Relaxed structures from a DFT study of these cases:
- HfCl4 adsorbed on a full inhibitor layer of aniline (bound by aniline + OH* → C6H6N* + H2O; 2.7 per nm²) on amorphous MoO3 with 4.1 OH per nm² (a model of molybdenum's native oxide)
- the reaction O-H* + HfCl4 → O-HfCl3* + HCl at a full inhibitor layer of aniline (bound by aniline + OH* → C6H6N* + H2O; 2.7 per nm²) on amorphous MoO3 with 4.1 OH per nm² (a model of molybdenum's native oxide)
- the reaction [C6H6N]* + HfCl4 → Cl* + [C6H6N]HfCl3 at a full inhibitor layer of aniline (bound by aniline + OH* → C6H6N* + H2O; 2.7 per nm²) on amorphous MoO3 with 4.1 OH per nm² (a model of molybdenum's native oxide)
- HfCl4 adsorbed on a full inhibitor layer of aniline (bound by aniline + OH* → C6H6N* + H2O; 2.7 per nm²), less one molecule per cell, on amorphous MoO3 with 4.1 OH per nm² (a model of molybdenum's native oxide)
- the reaction O-H* + HfCl4 → O-HfCl3* + HCl at a full inhibitor layer of aniline (bound by aniline + OH* → C6H6N* + H2O; 2.7 per nm²), less one molecule per cell, on amorphous MoO3 with 4.1 OH per nm² (a model of molybdenum's native oxide)
- the reaction [C6H6N]* + HfCl4 → Cl* + [C6H6N]HfCl3 at a full inhibitor layer of aniline (bound by aniline + OH* → C6H6N* + H2O; 2.7 per nm²), less one molecule per cell, on amorphous MoO3 with 4.1 OH per nm² (a model of molybdenum's native oxide)

They can include metastable forms and reference structures, such as a clean host or a free molecule. Learned potentials proposed many of the starting structures, and made any amorphous part.

A slab (C24Cl4H26HfMo24N4O71), relaxed in r2SCAN+rVV10 with the first 43 atoms held:
154
Lattice="13 0 0 -6.5 11.2583 0 0 0 30" pbc="T T F"
O -2.151 4.494 6
O -0.95 9.185 7.229
O 8.567 1.091 7.396
Mo -2.117 4.834 7.626
O -1.539 6.527 7.747
O 6.435 5.624 7.984
O 9.152 5.327 8.115
O -0.499 4.087 8.322
O 10.257 3.019 8.43
O 5.813 8.746 8.506
O 2.169 2.164 8.592
O 3.189 4.625 8.637
Mo -1.074 8.255 8.609
O 0.763 7.199 8.722
Mo 8.963 1.84 8.828
O 2.924 8.847 8.979
O 7.749 3.328 9.081
Mo 7.602 5.463 9.164
O -2.623 8.65 9.317
O 4.824 2.537 9.488
Mo 2.947 3.269 9.6
O 0.022 9.267 9.84
O 9.829 0.616 9.915
O -0.38 1.605 9.937
O 7.693 7.056 9.885
Mo 1.635 8.255 9.87
Mo -0.291 3.282 9.985
O -5.095 9.765 10.029
O 7.378 1.193 10.089
Mo 6.277 8.704 10.109
O -2.503 11.09 10.23
Mo 6.331 2.698 10.397
O 1.331 3.843 10.587
O 6.424 4.612 10.554
O -1.199 6.78 10.633
O 5.244 7.024 10.683
O 5.21 9.742 10.908
Mo -3.538 9.984 10.949
O 9.081 5.018 10.977
O -1.529 3.874 11.064
O 2.178 7.141 11.236
O 3.85 4.557 11.278
O 2.118 9.838 11.312
O 2.982 2.054 11.425
Mo 9.044 0.245 11.621
O 9.097 2.437 11.677
Mo 4.903 5.767 11.902
O -2.712 8.585 11.986
O 6.001 2.478 12.066
Mo 9.669 4.031 12.277
Mo -1.514 7.215 12.256
O -4.128 10.89 12.333
O 7.076 8.268 12.458
O 10.311 0.175 12.708
O 0.128 7.754 12.768
O 7.56 0.536 12.851
O -2.13 5.704 12.932
Mo 2.73 1.685 13.108
O 0.832 1.945 13.118
O 6.113 5.138 13.118
O 3.92 6.689 13.083
Mo 1.987 7.209 13.247
O 4.558 0.759 13.315
O 11.104 3.042 13.467
O 8.585 4.332 13.612
Mo 6.197 1.154 13.863
O 3.298 3.079 13.859
O 1.523 5.849 14.138
Mo 7.123 8.331 14.192
Mo -0.561 2.233 14.309
O 2.258 8.505 14.296
O -1.917 7.839 14.437
O 6.476 2.777 14.647
O -4.43 9.133 14.782
O 2.453 0.68 14.928
Mo 6.737 4.69 14.943
O 7.307 6.647 14.907
O 5.72 9.172 14.853
O 11.954 0.695 14.993
O 6.3 0.073 15.188
H 9.771 0.416 15.43
O 0.049 3.219 15.558
O 5.305 4.958 15.749
H -1.389 10.6 15.733
H 8.762 6.472 15.854
O 10.2 3.083 16.122
Mo -2.31 8.155 16.077
O -2.214 10.11 16.052
N 3.293 10.97 16.167
H 8.244 1.814 16.348
O 7.929 4.492 16.27
O -3.367 6.409 16.321
Mo -4.131 10.923 16.394
Mo 5.13 10.409 16.537
O -5.877 10.687 16.637
H -0.684 4.416 16.69
C 7.98 1.027 17.044
Mo 9.865 4.456 17.048
O -0.936 7.811 16.964
C 2.203 11.083 17.021
H -4.82 8.421 17.104
H 1.302 5.181 17.232
N -3.942 8.883 17.328
N -1.275 4.83 17.429
O 5.045 9.055 17.534
O 2.874 0.63 17.668
H 11.035 1.358 17.711
N 11.609 0.547 17.927
C 6.936 1.206 17.937
H 6.375 2.135 17.934
H 2.392 9.115 17.868
C 1.848 10.051 17.897
C 0.884 5.563 18.158
C -0.503 5.473 18.376
O 9.313 4.098 18.681
C -3.729 8.73 18.731
C 6.595 0.18 18.812
H -1.964 9.946 18.769
C 0.794 10.232 18.776
H -0.92 2.916 18.92
C 12.491 0.81 18.955
H 2.764 6.187 18.959
H 7.527 7.488 18.995
C 1.695 6.128 19.124
Cl 6.502 4.716 19.253
H 6.55 10.016 19.287
C -0.335 2.135 19.388
C -2.643 9.34 19.354
H 0.517 9.421 19.44
H 5.791 0.333 19.522
C 8.378 7.961 19.477
C -1.065 5.973 19.559
C -6.293 11.044 19.587
H -2.136 5.918 19.725
Cl 9.495 1.477 20.283
C 1.138 6.606 20.31
C 0.566 2.434 20.39
Hf 8.168 3.415 20.396
C -0.237 6.522 20.522
C 1.092 0.093 20.604
H 0.7 3.464 20.699
C -2.45 9.176 20.716
C -4.429 7.816 20.844
C 1.291 1.413 21
H 1.777 7.042 21.068
H -4.863 10.553 21.091
H -1.606 9.659 21.196
H -0.67 6.891 21.443
H 7.866 7.229 21.418
C -3.339 8.414 21.468
Cl 6.517 2.389 21.726
H 2.003 1.644 21.782
Cl 9.269 4.733 21.954
H -3.192 8.294 22.534

A slab (C24H26Mo24N4O71), relaxed in r2SCAN+rVV10 with the first 43 atoms held:
149
Lattice="13 0 0 -6.5 11.2583 0 0 0 30" pbc="T T F"
O -2.151 4.494 6
O -0.95 9.185 7.229
O 8.567 1.091 7.396
Mo -2.117 4.834 7.626
O -1.539 6.527 7.747
O 6.435 5.624 7.984
O 9.152 5.327 8.115
O -0.499 4.087 8.322
O 10.257 3.019 8.43
O 5.813 8.746 8.506
O 2.169 2.164 8.592
O 3.189 4.625 8.637
Mo -1.074 8.255 8.609
O 0.763 7.199 8.722
Mo 8.963 1.84 8.828
O 2.924 8.847 8.979
O 7.749 3.328 9.081
Mo 7.602 5.463 9.164
O -2.623 8.65 9.317
O 4.824 2.537 9.488
Mo 2.947 3.269 9.6
O 0.022 9.267 9.84
O 9.829 0.616 9.915
O -0.38 1.605 9.937
O 7.693 7.056 9.885
Mo 1.635 8.255 9.87
Mo -0.291 3.282 9.985
O -5.095 9.765 10.029
O 7.378 1.193 10.089
Mo 6.277 8.704 10.109
O -2.503 11.09 10.23
Mo 6.331 2.698 10.397
O 1.331 3.843 10.587
O 6.424 4.612 10.554
O -1.199 6.78 10.633
O 5.244 7.024 10.683
O 5.21 9.742 10.908
Mo -3.538 9.984 10.949
O 9.081 5.018 10.977
O -1.529 3.874 11.064
O 2.178 7.141 11.236
O 3.85 4.557 11.278
O 2.118 9.838 11.312
O 2.98 2.052 11.434
Mo 9.033 0.247 11.621
O 9.09 2.439 11.684
Mo 4.899 5.77 11.9
O -2.712 8.587 11.982
O 6.001 2.472 12.064
Mo 9.67 4.033 12.277
Mo -1.511 7.222 12.255
O -4.12 10.887 12.341
O 7.123 8.28 12.42
O 10.306 0.182 12.701
O 0.137 7.758 12.756
O 7.553 0.525 12.87
O -2.135 5.721 12.942
Mo 2.719 1.677 13.113
O 0.815 1.904 13.119
O 6.124 5.151 13.097
O 3.917 6.686 13.088
Mo 1.983 7.195 13.248
O 4.56 0.769 13.35
O 11.103 3.059 13.477
O 8.586 4.346 13.608
Mo 6.203 1.161 13.892
O 3.264 3.077 13.868
O 1.508 5.826 14.119
Mo 7.149 8.347 14.153
Mo -0.581 2.207 14.308
O 2.247 8.478 14.315
O -1.873 7.896 14.431
O 6.479 2.798 14.638
O -4.412 9.143 14.775
O 5.731 9.184 14.788
Mo 6.739 4.704 14.927
O 7.309 6.67 14.872
O 2.448 0.681 14.953
O 11.91 0.671 14.988
O 6.308 0.126 15.252
H 9.686 0.353 15.443
O 0.069 3.168 15.549
O 5.304 4.988 15.731
H 8.775 6.489 15.785
H -1.409 10.62 15.791
Mo -2.314 8.159 16.068
O -2.227 10.124 16.106
N 3.255 10.831 16.095
O 10.153 2.967 16.201
O 7.926 4.529 16.241
O -3.36 6.437 16.262
Mo -4.154 10.925 16.414
Mo 5.109 10.364 16.475
H -0.643 4.514 16.587
O -5.906 10.692 16.63
H 8.335 1.658 16.78
Mo 9.9 4.452 17.025
O -0.964 7.792 16.981
C 2.209 10.811 17.016
H -4.838 8.406 17.063
C 8.075 0.763 17.334
H 1.366 5.085 17.272
N -3.977 8.879 17.323
N -1.233 4.86 17.353
H 2.327 8.704 17.42
O 5.059 8.992 17.451
H 10.931 1.292 17.642
O 2.818 0.631 17.704
C 1.862 9.642 17.698
N 11.487 0.476 17.893
C 0.935 5.426 18.207
C 7.157 0.815 18.369
C -0.459 5.39 18.373
H 6.695 1.76 18.627
O 9.381 4.211 18.615
C -3.764 8.637 18.711
C 0.919 9.698 18.711
H 7.648 7.188 18.834
H -2.143 10.03 18.887
C 12.288 0.712 18.99
H -1.268 2.789 19.107
H 2.817 5.905 19.095
C 0.337 10.915 19.066
C 1.742 5.884 19.233
H 0.637 8.787 19.225
H 6.503 9.944 19.172
C 8.438 7.702 19.374
C -2.752 9.299 19.403
C -0.664 2.003 19.545
C -1.029 5.848 19.567
C 6.552 10.948 19.574
H -2.105 5.854 19.689
H -0.37 10.962 19.885
C 1.178 6.314 20.432
C 0.154 2.269 20.627
C -0.205 6.296 20.589
C 8.652 7.437 20.72
C -2.54 9.02 20.743
C -5.645 11.223 20.666
H 0.196 3.277 21.024
H -5.058 10.425 21.105
C 0.923 1.253 21.19
H 1.813 6.677 21.232
H 8.026 6.711 21.224
H -1.748 9.534 21.276
C -3.336 8.092 21.41
H -0.651 6.646 21.511
H 1.57 1.464 22.033
H -3.17 7.885 22.46

A slab (C24H26Mo24N4O71), relaxed in r2SCAN+rVV10 with the first 43 atoms held:
149
Lattice="13 0 0 -6.5 11.2583 0 0 0 30" pbc="T T F"
O -2.151 4.494 6
O -0.95 9.185 7.229
O 8.567 1.091 7.396
Mo -2.117 4.834 7.626
O -1.539 6.527 7.747
O 6.435 5.624 7.984
O 9.152 5.327 8.115
O -0.499 4.087 8.322
O 10.257 3.019 8.43
O 5.813 8.746 8.506
O 2.169 2.164 8.592
O 3.189 4.625 8.637
Mo -1.074 8.255 8.609
O 0.763 7.199 8.722
Mo 8.963 1.84 8.828
O 2.924 8.847 8.979
O 7.749 3.328 9.081
Mo 7.602 5.463 9.164
O -2.623 8.65 9.317
O 4.824 2.537 9.488
Mo 2.947 3.269 9.6
O 0.022 9.267 9.84
O 9.829 0.616 9.915
O -0.38 1.605 9.937
O 7.693 7.056 9.885
Mo 1.635 8.255 9.87
Mo -0.291 3.282 9.985
O -5.095 9.765 10.029
O 7.378 1.193 10.089
Mo 6.277 8.704 10.109
O -2.503 11.09 10.23
Mo 6.331 2.698 10.397
O 1.331 3.843 10.587
O 6.424 4.612 10.554
O -1.199 6.78 10.633
O 5.244 7.024 10.683
O 5.21 9.742 10.908
Mo -3.538 9.984 10.949
O 9.081 5.018 10.977
O -1.529 3.874 11.064
O 2.178 7.141 11.236
O 3.85 4.557 11.278
O 2.118 9.838 11.312
O 2.975 2.051 11.437
Mo 9.035 0.248 11.621
O 9.096 2.438 11.684
Mo 4.897 5.772 11.898
O -2.707 8.589 11.989
O 6.007 2.475 12.065
Mo 9.669 4.035 12.279
Mo -1.512 7.218 12.255
O -4.12 10.887 12.34
O 7.143 8.283 12.404
O 10.313 0.18 12.695
O 0.135 7.753 12.757
O 7.565 0.531 12.882
O -2.138 5.714 12.937
Mo 2.735 1.674 13.119
O 6.133 5.159 13.083
O 3.917 6.683 13.09
O 0.834 1.904 13.167
Mo 1.977 7.173 13.245
O 4.58 0.754 13.326
O 11.103 3.057 13.492
O 8.585 4.341 13.61
Mo 6.207 1.163 13.895
O 3.3 3.07 13.866
O 1.5 5.785 14.083
Mo 7.175 8.347 14.138
Mo -0.588 2.203 14.329
O 2.229 8.437 14.339
O -1.864 7.861 14.45
O 6.454 2.809 14.634
O -4.387 9.142 14.763
O 5.763 9.19 14.774
Mo 6.715 4.712 14.919
O 7.319 6.671 14.86
O 2.522 0.672 14.958
O 11.886 0.667 14.997
O 6.312 0.141 15.266
H 9.64 0.244 15.467
O 0.026 3.157 15.593
O 5.272 5.018 15.698
H 8.775 6.456 15.78
H -1.382 10.575 15.812
Mo -2.313 8.11 16.087
O -2.191 10.077 16.138
N 3.276 10.714 16.098
O 10.058 2.913 16.263
O 7.878 4.533 16.252
O -3.369 6.396 16.272
Mo -4.111 10.914 16.415
Mo 5.151 10.35 16.478
O -5.871 10.739 16.613
H -0.696 4.425 16.718
H 8.273 1.416 16.982
O -0.986 7.693 17.012
H 8.148 8.4 17.015
C 2.251 10.575 17.035
Mo 9.825 4.409 17.071
H 2.491 8.455 17.265
N -3.992 8.856 17.308
C 8.073 0.467 17.467
N -1.311 4.782 17.46
O 5.195 8.978 17.455
H 1.295 4.746 17.607
C 1.989 9.341 17.634
O 2.871 0.607 17.711
H 10.853 1.228 17.658
N 11.462 0.447 17.9
C 7.192 0.386 18.533
C 0.821 5.154 18.493
C -0.579 5.264 18.532
O 9.267 4.189 18.651
H 7.544 7.179 18.74
C -3.84 8.601 18.702
C 1.086 9.268 18.681
H 6.692 1.283 18.881
C 12.195 0.702 19.038
H -2.211 9.973 18.964
H 0.871 8.309 19.135
H 6.657 10.032 19.12
C 0.459 10.421 19.149
H 11.369 2.679 19.273
C 8.317 7.675 19.32
C -2.853 9.246 19.445
H 2.654 5.432 19.551
C 1.577 5.534 19.587
C 6.562 11.002 19.587
C -0.943 1.946 19.68
C -1.199 5.805 19.665
H -2.275 5.931 19.688
H -0.212 10.362 19.997
C 0.782 0.039 20.731
C 0.958 6.044 20.727
C 8.46 7.4 20.673
C -0.208 2.233 20.815
C -0.427 6.182 20.753
C -2.713 8.957 20.793
H 7.8 6.681 21.142
H -5.051 10.549 21.141
C 0.663 1.284 21.344
H -0.312 3.205 21.282
C -3.553 8.038 21.415
H -1.946 9.462 21.369
H 1.552 6.347 21.58
H -0.915 6.599 21.626
H 1.243 1.513 22.23
H -3.444 7.826 22.472

A slab (C18ClH20Mo24N3O71), relaxed in r2SCAN+rVV10 with the first 43 atoms held:
137
Lattice="13 0 0 -6.5 11.2583 0 0 0 30" pbc="T T F"
O -2.151 4.494 6
O -0.95 9.185 7.229
O 8.567 1.091 7.396
Mo -2.117 4.834 7.626
O -1.539 6.527 7.747
O 6.435 5.624 7.984
O 9.152 5.327 8.115
O -0.499 4.087 8.322
O 10.257 3.019 8.43
O 5.813 8.746 8.506
O 2.169 2.164 8.592
O 3.189 4.625 8.637
Mo -1.074 8.255 8.609
O 0.763 7.199 8.722
Mo 8.963 1.84 8.828
O 2.924 8.847 8.979
O 7.749 3.328 9.081
Mo 7.602 5.463 9.164
O -2.623 8.65 9.317
O 4.824 2.537 9.488
Mo 2.947 3.269 9.6
O 0.022 9.267 9.84
O 9.829 0.616 9.915
O -0.38 1.605 9.937
O 7.693 7.056 9.885
Mo 1.635 8.255 9.87
Mo -0.291 3.282 9.985
O -5.095 9.765 10.029
O 7.378 1.193 10.089
Mo 6.277 8.704 10.109
O -2.503 11.09 10.23
Mo 6.331 2.698 10.397
O 1.331 3.843 10.587
O 6.424 4.612 10.554
O -1.199 6.78 10.633
O 5.244 7.024 10.683
O 5.21 9.742 10.908
Mo -3.538 9.984 10.949
O 9.081 5.018 10.977
O -1.529 3.874 11.064
O 2.178 7.141 11.236
O 3.85 4.557 11.278
O 2.118 9.838 11.312
O 3.009 2.051 11.438
Mo 9.033 0.247 11.627
O 9.098 2.442 11.709
Mo 4.901 5.767 11.893
O -2.702 8.595 11.983
O 6.005 2.462 12.063
Mo 9.668 4.045 12.284
Mo -1.511 7.222 12.256
O -4.114 10.899 12.338
O 7.199 8.266 12.371
O 10.326 0.177 12.678
O 0.137 7.735 12.768
O 7.556 0.516 12.892
O -2.138 5.724 12.943
Mo 2.755 1.689 13.123
O 0.842 2.01 13.075
O 6.146 5.163 13.075
O 3.919 6.666 13.091
Mo 1.965 7.101 13.244
O 4.586 0.761 13.417
O 11.117 3.088 13.512
O 8.592 4.37 13.616
Mo 6.236 1.164 13.942
O 3.325 3.086 13.863
O 1.477 5.665 13.992
Mo 7.156 8.368 14.098
Mo -0.535 2.248 14.278
O -1.887 7.922 14.435
O 2.204 8.294 14.411
O 6.48 2.833 14.63
O 5.702 9.245 14.618
O 7.249 6.718 14.845
O -4.423 9.151 14.771
O 2.347 0.717 14.911
O 11.98 0.667 14.918
Mo 6.702 4.727 14.914
O 6.359 0.195 15.345
O 0.063 3.184 15.559
O 3.331 10.58 15.633
O 5.252 5.012 15.687
H 8.73 6.558 15.806
H -1.472 10.69 15.793
Mo -2.354 8.226 16.06
O -2.296 10.198 16.067
Mo 4.903 10.414 16.136
O 7.87 4.613 16.247
O 10.013 2.963 16.347
O -3.405 6.508 16.277
Mo -4.27 10.955 16.384
H -0.718 4.479 16.627
O -6.002 10.673 16.571
O -1.013 7.897 16.999
Mo 9.811 4.506 17.063
H -4.859 8.448 17.143
H 1.292 5.091 17.277
N -4.001 8.957 17.344
N -1.308 4.878 17.365
Cl 4.961 8.446 17.37
H 10.383 0.983 17.534
N 11.173 0.349 17.67
O 2.648 0.68 17.68
C 0.859 5.497 18.185
C -0.536 5.473 18.35
O 9.298 4.381 18.671
C -3.749 8.826 18.742
C 11.931 0.701 18.763
H -2.113 10.222 18.782
H 6.508 10.096 18.885
H 10.955 2.615 18.982
H 2.737 6.053 19.031
H 7.67 7.392 19.012
C 1.663 6.036 19.172
C 6.391 11.084 19.304
C 11.724 1.958 19.366
C -2.723 9.542 19.362
C -1.107 6.019 19.507
C -4.537 7.953 19.496
H -2.184 6.034 19.626
C 1.097 6.56 20.331
C 0.658 0.227 20.379
C -0.483 2.356 20.423
C -0.285 6.546 20.49
C -2.5 9.385 20.72
H -5.102 10.806 20.785
C 0.492 1.498 20.927
H -0.623 3.341 20.851
C -4.307 7.807 20.858
H 1.73 6.991 21.097
H -1.701 9.944 21.191
H -0.734 6.969 21.381
H 8.074 7.127 21.43
C -3.29 8.523 21.476
H 1.118 1.816 21.752
H -3.112 8.411 22.539

A slab (C18Cl4H21HfMo24N3O72), relaxed in r2SCAN+rVV10 with the first 43 atoms held:
143
Lattice="13 0 0 -6.5 11.2583 0 0 0 30" pbc="T T F"
O -2.151 4.494 6
O -0.95 9.185 7.229
O 8.567 1.091 7.396
Mo -2.117 4.834 7.626
O -1.539 6.527 7.747
O 6.435 5.624 7.984
O 9.152 5.327 8.115
O -0.499 4.087 8.322
O 10.257 3.019 8.43
O 5.813 8.746 8.506
O 2.169 2.164 8.592
O 3.189 4.625 8.637
Mo -1.074 8.255 8.609
O 0.763 7.199 8.722
Mo 8.963 1.84 8.828
O 2.924 8.847 8.979
O 7.749 3.328 9.081
Mo 7.602 5.463 9.164
O -2.623 8.65 9.317
O 4.824 2.537 9.488
Mo 2.947 3.269 9.6
O 0.022 9.267 9.84
O 9.829 0.616 9.915
O -0.38 1.605 9.937
O 7.693 7.056 9.885
Mo 1.635 8.255 9.87
Mo -0.291 3.282 9.985
O -5.095 9.765 10.029
O 7.378 1.193 10.089
Mo 6.277 8.704 10.109
O -2.503 11.09 10.23
Mo 6.331 2.698 10.397
O 1.331 3.843 10.587
O 6.424 4.612 10.554
O -1.199 6.78 10.633
O 5.244 7.024 10.683
O 5.21 9.742 10.908
Mo -3.538 9.984 10.949
O 9.081 5.018 10.977
O -1.529 3.874 11.064
O 2.178 7.141 11.236
O 3.85 4.557 11.278
O 2.118 9.838 11.312
O 3.008 2.057 11.419
Mo 9.037 0.247 11.621
O 9.095 2.44 11.683
Mo 4.892 5.773 11.897
O -2.715 8.586 11.981
O 5.989 2.472 12.065
Mo 9.661 4.036 12.288
Mo -1.514 7.218 12.256
O -4.125 10.895 12.333
O 7.079 8.287 12.436
O 10.298 0.184 12.718
O 7.54 0.531 12.837
O 0.137 7.753 12.757
O -2.143 5.716 12.932
O 0.815 1.969 13.017
Mo 2.702 1.684 13.091
O 6.107 5.122 13.097
O 3.924 6.694 13.085
Mo 1.981 7.209 13.249
O 4.539 0.763 13.37
O 11.052 3.057 13.546
O 8.559 4.339 13.605
Mo 6.193 1.16 13.866
O 3.262 3.066 13.871
O 1.532 5.839 14.128
Mo 7.119 8.344 14.17
Mo -0.535 2.247 14.272
O 2.259 8.494 14.31
O -1.87 7.885 14.416
O 6.47 2.789 14.65
O 7.27 6.649 14.849
O -4.411 9.09 14.762
O 5.722 9.206 14.826
O 2.31 0.682 14.908
Mo 6.697 4.696 14.914
O 12.015 0.714 15.002
O 6.332 0.099 15.201
H 9.851 0.474 15.368
O 0.114 3.214 15.491
O 5.255 4.979 15.697
H 8.718 6.596 15.69
H -1.4 10.677 15.693
O -2.26 10.198 15.92
Mo -2.353 8.239 16.024
N 3.334 11.001 16.077
O 7.873 4.548 16.277
O -3.468 6.591 16.261
Mo -4.144 10.962 16.394
H 8.476 1.935 16.498
Mo 5.137 10.401 16.501
O 10.515 3.873 16.723
O -5.864 10.593 16.692
H -0.431 4.804 16.947
C 2.214 11.09 16.896
O -1.008 7.905 16.957
C 8.097 1.082 17.053
H 1.981 5.093 17.138
O -3.736 9.093 17.345
Mo 9.443 4.883 17.512
H 2.197 9.015 17.455
O 4.913 9.051 17.475
O 2.815 0.776 17.595
C 1.726 9.981 17.593
H 11.097 1.384 17.668
H -4.484 8.567 17.669
C -0.027 5.307 17.814
N 11.605 0.537 17.91
C 7 1.217 17.887
C 1.339 5.482 17.919
H 6.517 2.183 17.989
C 0.623 10.129 18.416
C 6.504 0.111 18.566
N -2.251 5.694 18.724
Cl 7.668 6.615 18.686
O 8.589 3.855 18.788
C -0.876 5.823 18.806
H -0.825 2.884 18.921
H 0.233 9.263 18.936
C 12.481 0.756 18.954
C 1.88 6.175 19.001
H 2.95 6.322 19.069
H 5.636 0.216 19.206
H 6.476 9.937 19.256
C -0.296 2.068 19.402
H -2.707 6.233 19.463
C 6.665 10.955 19.572
Cl 5.133 4.588 19.885
C -0.327 6.516 19.902
C 1.041 6.682 19.995
Hf 7.442 4.489 20.257
C 0.614 2.319 20.411
C -5.434 11.219 20.59
H 0.795 3.34 20.727
H -0.988 6.908 20.669
H 1.462 7.215 20.839
C 1.307 1.267 21.006
H -4.911 10.396 21.061
Cl 7.488 2.465 21.417
H 2.027 1.465 21.79
Cl 8.599 5.791 21.836

A slab (C18Cl4H21HfMo24N3O72), relaxed in r2SCAN+rVV10 with the first 43 atoms held:
143
Lattice="13 0 0 -6.5 11.2583 0 0 0 30" pbc="T T F"
O -2.151 4.494 6
O -0.95 9.185 7.229
O 8.567 1.091 7.396
Mo -2.117 4.834 7.626
O -1.539 6.527 7.747
O 6.435 5.624 7.984
O 9.152 5.327 8.115
O -0.499 4.087 8.322
O 10.257 3.019 8.43
O 5.813 8.746 8.506
O 2.169 2.164 8.592
O 3.189 4.625 8.637
Mo -1.074 8.255 8.609
O 0.763 7.199 8.722
Mo 8.963 1.84 8.828
O 2.924 8.847 8.979
O 7.749 3.328 9.081
Mo 7.602 5.463 9.164
O -2.623 8.65 9.317
O 4.824 2.537 9.488
Mo 2.947 3.269 9.6
O 0.022 9.267 9.84
O 9.829 0.616 9.915
O -0.38 1.605 9.937
O 7.693 7.056 9.885
Mo 1.635 8.255 9.87
Mo -0.291 3.282 9.985
O -5.095 9.765 10.029
O 7.378 1.193 10.089
Mo 6.277 8.704 10.109
O -2.503 11.09 10.23
Mo 6.331 2.698 10.397
O 1.331 3.843 10.587
O 6.424 4.612 10.554
O -1.199 6.78 10.633
O 5.244 7.024 10.683
O 5.21 9.742 10.908
Mo -3.538 9.984 10.949
O 9.081 5.018 10.977
O -1.529 3.874 11.064
O 2.178 7.141 11.236
O 3.85 4.557 11.278
O 2.118 9.838 11.312
O 2.938 2.048 11.468
Mo 9.051 0.246 11.626
O 9.093 2.44 11.693
Mo 4.89 5.779 11.892
O -2.699 8.587 11.997
O 6.013 2.492 12.068
Mo 9.661 4.041 12.292
Mo -1.502 7.218 12.257
O -4.113 10.879 12.349
O 7.168 8.262 12.383
O 10.33 0.165 12.695
O 0.152 7.775 12.722
O 7.58 0.542 12.884
O -2.131 5.711 12.935
O 6.159 5.17 13.05
O 3.923 6.686 13.092
Mo 2.748 1.658 13.154
Mo 1.982 7.22 13.241
O 4.623 0.742 13.296
O 0.859 1.854 13.342
O 11.117 2.989 13.449
O 8.583 4.354 13.626
Mo 6.227 1.187 13.887
O 3.343 3.051 13.884
O 1.513 5.869 14.138
Mo 7.228 8.333 14.117
O 2.253 8.528 14.275
Mo -0.635 2.192 14.413
O -1.731 7.814 14.473
O 6.466 2.856 14.622
O -4.282 9.042 14.7
O 5.867 9.256 14.742
Mo 6.588 4.744 14.909
O 7.277 6.646 14.855
O 2.67 0.625 14.982
O 11.792 0.704 15.158
O 6.356 0.187 15.268
O 5.061 5.034 15.48
O -0.14 3.233 15.665
H 8.717 6.473 15.673
H 3.066 11.067 15.68
H -1.281 10.506 15.787
O 9.942 3.431 15.876
O -3.409 6.369 16.139
Mo -2.298 8.039 16.075
O -2.08 10.001 16.117
N 3.399 10.314 16.281
Mo -3.961 10.881 16.439
O 7.528 4.627 16.493
Mo 5.317 10.248 16.566
O -5.73 10.768 16.611
H -0.97 4.225 16.996
Mo 9.602 4.483 17.131
O -1.077 7.482 17.067
C 2.422 9.822 17.146
H 7.873 0.447 17.239
H 3.259 7.841 17.263
O -3.774 8.922 17.275
O 5.596 8.85 17.453
H -4.528 8.397 17.591
C 2.498 8.514 17.638
C 1.424 10.689 17.61
O 3.004 0.614 17.704
N -1.575 4.578 17.755
Cl 5.848 2.315 17.851
H 0.976 4.097 17.93
H 10.712 0.841 17.986
N 11.511 0.222 18.08
O 8.825 3.546 18.449
Cl 4.988 5.689 18.538
C 1.593 8.094 18.592
C 0.527 10.257 18.576
Hf 6.851 4.256 18.739
C 0.553 4.507 18.841
C -0.813 4.84 18.878
Cl 8.337 6.352 18.855
H -0.23 10.943 18.938
H 1.645 7.079 18.962
C 0.61 8.961 19.069
H 7.11 10.12 19.053
C 12.208 0.489 19.241
C -6.201 10.966 19.65
H 10.927 2.147 19.754
H -0.096 8.615 19.814
H 2.389 4.427 19.929
C 1.338 4.689 19.964
C -1.376 5.37 20.048
C 11.786 1.555 20.057
H -2.427 5.629 20.071
C 0.961 0.009 20.828
Cl 6.819 3.777 21.017
C 0.781 5.225 21.122
H -4.694 10.662 21.129
C -0.549 1.838 21.234
C -0.571 5.564 21.157
C 0.549 1.075 21.622
H -0.886 2.663 21.85
H 1.401 5.382 21.996
H -1.001 5.98 22.06
H 1.077 1.306 22.539
